Relaxed surfaces of Y2AgZn16 (R3m)

Miller indices refer to the conventional cell with roughly a = 9.0 Å, c = 13.2 Å. A slab's termination, or an adsorbate's site, needn't be the most stable one. Unless it was free, the lattice is the bulk crystal's, which may come from another functional.

A (0001) slab with O added as an adsorbate (2 Ag, 1 O, 4 Y and 32 Zn atoms), relaxed in RPBE with the first 19 atoms held:
39
Lattice="9.1123 0 0 -4.5561 7.8915 0 0 0 22.9611" pbc="T T F"
Ag 0 5.261 6.536
Zn 0 0 6.959
Zn 0 2.619 7.108
Zn -2.288 6.582 7.108
Zn 2.288 6.582 7.108
Zn 2.339 1.35 7.208
Zn 6.773 1.35 7.208
Zn 4.556 5.191 7.208
Zn 4.556 0.02 7.435
Zn 2.295 3.936 7.435
Zn 6.817 3.936 7.435
Zn -1.353 2.347 9.542
Zn 1.353 2.347 9.542
Y 4.556 2.63 9.485
Zn -3.2 5.546 9.542
Zn 3.2 5.546 9.542
Zn -1.847 7.89 9.542
Zn 1.847 7.89 9.542
Y 0 5.261 9.6
Ag 0.003 0.002 10.532
Zn -2.264 3.954 11.487
Zn 2.202 4.001 11.58
Zn 0.01 7.798 11.58
Zn 2.313 1.335 11.802
Zn 6.783 1.335 11.891
Zn 4.547 5.207 11.891
Zn -0.02 2.683 12.016
Zn -2.242 6.533 12.016
Zn 2.236 6.552 12.027
Zn 4.521 2.61 12.739
Y 0 0 13.745
Y -0.206 5.142 13.91
Zn 3.288 0.337 14.152
Zn 1.936 2.679 14.152
Zn 5.951 0.008 14.326
Zn 2.982 5.15 14.326
Zn 7.179 2.325 14.431
Zn 5.602 5.055 14.431
O -1.788 4.229 14.953

A (0001) slab with O added as an adsorbate (2 Ag, 1 O, 4 Y and 32 Zn atoms), relaxed in RPBE with the first 19 atoms held:
39
Lattice="9.1123 0 0 -4.5561 7.8915 0 0 0 22.9611" pbc="T T F"
Ag 0 5.261 6.536
Zn 0 0 6.959
Zn 0 2.619 7.108
Zn -2.288 6.582 7.108
Zn 2.288 6.582 7.108
Zn 2.339 1.35 7.208
Zn 6.773 1.35 7.208
Zn 4.556 5.191 7.208
Zn 4.556 0.02 7.435
Zn 2.295 3.936 7.435
Zn 6.817 3.936 7.435
Zn -1.353 2.347 9.542
Zn 1.353 2.347 9.542
Y 4.556 2.63 9.485
Zn -3.2 5.546 9.542
Zn 3.2 5.546 9.542
Zn -1.847 7.89 9.542
Zn 1.847 7.89 9.542
Y 0 5.261 9.6
Ag 0.004 0.002 10.753
Zn -2.208 3.986 11.549
Zn 2.217 3.989 11.571
Zn 0.007 7.817 11.571
Zn 2.376 1.372 11.787
Zn 6.789 1.334 11.855
Zn 4.55 5.212 11.855
Zn 2.252 6.561 12.029
Zn 0.01 2.663 12.057
Zn -2.245 6.569 12.057
Zn 4.569 2.638 12.787
Y 0.003 5.263 13.705
Y 0.156 0.09 13.998
Zn 7.2 2.652 14.199
Zn 5.897 4.91 14.199
Zn 3.418 0.178 14.336
Zn 6.023 0.181 14.277
Zn 1.863 2.871 14.336
Zn 3.168 5.125 14.277
O 1.736 1.002 15.031

A (0001) slab with O added as an adsorbate (2 Ag, 1 O, 4 Y and 32 Zn atoms), relaxed in RPBE with the first 19 atoms held:
39
Lattice="9.1123 0 0 -4.5561 7.8915 0 0 0 22.9611" pbc="T T F"
Ag 0 5.261 6.536
Zn 0 0 6.959
Zn 0 2.619 7.108
Zn -2.288 6.582 7.108
Zn 2.288 6.582 7.108
Zn 2.339 1.35 7.208
Zn 6.773 1.35 7.208
Zn 4.556 5.191 7.208
Zn 4.556 0.02 7.435
Zn 2.295 3.936 7.435
Zn 6.817 3.936 7.435
Zn -1.353 2.347 9.542
Zn 1.353 2.347 9.542
Y 4.556 2.63 9.485
Zn -3.2 5.546 9.542
Zn 3.2 5.546 9.542
Zn -1.847 7.89 9.542
Zn 1.847 7.89 9.542
Y 0 5.261 9.6
Ag 4.556 7.859 10.753
Zn 4.556 0.003 11.551
Zn -2.262 3.953 11.624
Zn 2.262 3.953 11.624
Zn 0 2.689 11.709
Zn 4.556 5.288 11.912
Zn 2.277 1.308 11.995
Zn 6.835 1.308 11.995
Zn -2.142 6.498 12.06
Zn 2.142 6.498 12.06
Zn 4.556 2.644 12.548
Y 0 0.713 14.139
Y 0 4.515 14.109
Zn 3.185 5.304 14.327
Zn 5.927 5.304 14.327
Zn -1.323 7.764 14.326
Zn 1.323 7.764 14.326
Zn 2.732 2.637 14.517
Zn 6.38 2.637 14.517
O 0 2.616 14.986

A (0001) slab (2 Ag, 4 Y and 32 Zn atoms), relaxed in RPBE with the first 19 atoms held:
38
Lattice="9.1123 0 0 -4.5561 7.8915 0 0 0 22.9611" pbc="T T F"
Ag 0 5.261 6.536
Zn 0 0 6.959
Zn 0 2.619 7.108
Zn -2.288 6.582 7.108
Zn 2.288 6.582 7.108
Zn 2.339 1.35 7.208
Zn 6.773 1.35 7.208
Zn 4.556 5.191 7.208
Zn 4.556 0.02 7.435
Zn 2.295 3.936 7.435
Zn 6.817 3.936 7.435
Zn -1.353 2.347 9.542
Zn 1.353 2.347 9.542
Y 4.556 2.63 9.485
Zn -3.2 5.546 9.542
Zn 3.2 5.546 9.542
Zn -1.847 7.89 9.542
Zn 1.847 7.89 9.542
Y 0 5.261 9.6
Ag -0.001 0 10.574
Zn -2.22 3.979 11.583
Zn 2.22 3.981 11.587
Zn 0.001 7.824 11.587
Zn 2.312 1.335 11.85
Zn 6.802 1.334 11.853
Zn 4.557 5.224 11.853
Zn 0 2.676 12.034
Zn -2.239 6.554 12.034
Zn 2.242 6.556 12.034
Zn 4.556 2.63 12.805
Y 0 0 13.81
Y 0.002 5.262 13.766
Zn 3.212 0.259 14.234
Zn 5.902 0.26 14.235
Zn 1.83 2.652 14.234
Zn 7.284 2.653 14.232
Zn 3.176 4.982 14.235
Zn 5.939 4.981 14.232
